Relaxed structures: AlAs0.1875P0.8125/AlP on AlAs0.1875P0.8125(110)

Each layer is strained to the substrate's lattice, and an alloy is one quasirandom cell.

Bulk AlAs0.1875P0.8125, strained in its (110) plane (16 Al, 3 As and 13 P atoms), relaxed in r2SCAN+rVV10:
32
Lattice="7.7796 0 0 0 11.002 0 0 0 7.777" pbc="T T T"
Al 7.738 5.502 0.931
Al 0 10.966 0.931
Al 3.89 0.009 0.963
As 1.959 4.126 0.958
P 5.819 4.124 0.957
Al 3.93 5.547 0.964
P 1.96 9.627 0.958
P 5.82 9.627 0.957
P 3.899 1.362 2.923
As 7.771 1.364 2.922
Al 5.794 2.784 2.918
P 3.897 6.887 2.925
As 7.774 6.888 2.925
Al 1.986 8.287 2.916
Al 5.794 8.296 2.922
Al 1.986 2.749 2.958
Al 3.896 0 4.869
P 1.96 4.128 4.876
P 5.82 4.126 4.875
Al 3.893 5.511 4.87
Al 7.777 5.467 4.901
P 1.96 9.626 4.875
P 5.82 9.627 4.875
Al 7.774 10.958 4.901
P 3.898 1.364 6.799
P 7.771 1.365 6.798
Al 1.953 2.704 6.764
Al 5.826 2.74 6.802
P 3.896 6.888 6.797
P 7.773 6.89 6.796
Al 1.954 8.242 6.805
Al 5.826 8.251 6.799

Bulk AlP, strained in its (110) plane (AlP), relaxed in r2SCAN+rVV10:
{"group": "Imm2", "cell": {"a": 3.848, "b": 3.89, "c": 5.501}, "sites": [["Al", "2b", 0, 0.5, 0.2508], ["P", "2a", 0, 0, 0.4992]]}

A superlattice of the two layers (64 Al, 6 As and 58 P atoms), relaxed in r2SCAN:
128
Lattice="7.7796 0 0 0 11.002 0 0 0 30.9443" pbc="T T T"
Al 7.737 5.505 0.933
Al 0 10.969 0.934
Al 3.89 0.016 0.972
As 1.961 4.13 0.964
P 5.818 4.128 0.97
Al 3.931 5.555 0.973
P 1.961 9.632 0.972
P 5.819 9.632 0.969
P 3.899 1.367 2.933
As 7.772 1.368 2.926
Al 5.794 2.788 2.929
P 3.897 6.891 2.935
As 7.775 6.89 2.929
Al 1.986 8.29 2.927
Al 5.795 8.299 2.932
Al 1.987 2.753 2.966
Al 3.896 0.003 4.878
P 1.96 4.131 4.886
P 5.821 4.13 4.884
Al 3.893 5.515 4.878
Al 7.778 5.471 4.908
P 1.959 9.63 4.884
P 5.821 9.631 4.884
Al 7.775 10.963 4.907
P 3.898 1.368 6.807
P 7.772 1.368 6.807
Al 1.953 2.709 6.777
Al 5.827 2.744 6.81
P 3.896 6.891 6.806
P 7.774 6.892 6.805
Al 1.953 8.246 6.812
Al 5.827 8.255 6.808
Al 3.89 0.011 8.748
P 5.82 4.128 8.741
Al 3.93 5.549 8.75
Al 7.738 5.507 8.718
P 1.959 9.631 8.74
P 5.821 9.632 8.743
Al 0.001 10.971 8.718
As 1.958 4.128 8.752
P 3.899 1.364 10.707
As 7.771 1.364 10.713
Al 5.794 2.786 10.7
P 3.897 6.893 10.706
As 7.773 6.892 10.713
Al 1.986 8.291 10.698
Al 5.795 8.302 10.709
Al 1.986 2.749 10.753
Al 3.892 5.516 12.649
Al 3.893 0.009 12.658
P 1.961 4.13 12.673
P 5.819 4.129 12.652
Al 7.778 5.466 12.688
P 1.961 9.63 12.654
P 5.819 9.629 12.668
Al 7.777 10.962 12.697
P 0 1.379 14.592
P 3.889 1.378 14.587
Al 1.949 2.742 14.589
Al 5.83 2.743 14.577
P 0.001 6.875 14.59
P 3.889 6.875 14.586
Al 1.949 8.24 14.576
Al 5.83 8.237 14.583
P 1.943 4.126 16.511
P 5.836 4.126 16.503
Al 0.001 5.494 16.514
Al 3.888 5.488 16.508
P 1.943 9.626 16.502
P 5.836 9.626 16.505
Al 0 10.996 16.513
Al 3.89 10.99 16.507
P 0 1.376 18.436
P 3.89 1.375 18.429
Al 1.945 2.742 18.432
Al 5.834 2.742 18.429
P 0 6.878 18.435
P 3.89 6.877 18.429
Al 1.945 8.244 18.429
Al 5.834 8.244 18.43
P 1.945 4.127 20.354
P 5.834 4.126 20.354
Al 0 5.493 20.356
Al 3.89 5.494 20.354
P 1.945 9.627 20.354
P 5.834 9.627 20.354
Al 0 10.993 20.356
Al 3.89 10.994 20.354
P 0 1.376 22.279
P 3.89 1.375 22.279
Al 1.945 2.742 22.276
Al 5.834 2.743 22.279
P -0.001 6.878 22.279
P 3.89 6.877 22.279
Al 1.945 8.244 22.28
Al 5.834 8.244 22.278
P 1.945 4.128 24.196
P 5.834 4.126 24.204
Al 0 5.493 24.2
Al 3.89 5.494 24.203
P 1.945 9.627 24.205
P 5.834 9.627 24.203
Al -0.001 10.994 24.201
Al 3.89 10.995 24.204
P 0 1.379 26.121
P 3.889 1.377 26.128
Al 1.945 2.746 26.118
Al 5.834 2.744 26.131
P 0 6.876 26.123
P 3.889 6.874 26.13
Al 1.945 8.243 26.131
Al 5.834 8.24 26.125
P 1.943 4.127 28.04
Al 7.778 5.498 28.049
P 5.836 9.629 28.042
Al 3.892 10.988 28.047
Al 7.777 10.994 28.04
P 5.836 4.127 28.059
Al 3.891 5.492 28.057
P 1.943 9.627 28.056
Al 1.949 2.709 29.935
P 3.898 1.365 29.971
P 7.771 1.365 29.966
Al 5.83 2.744 29.984
P 3.897 6.894 29.971
P 7.772 6.894 29.965
Al 1.949 8.25 29.988
Al 5.831 8.262 29.975
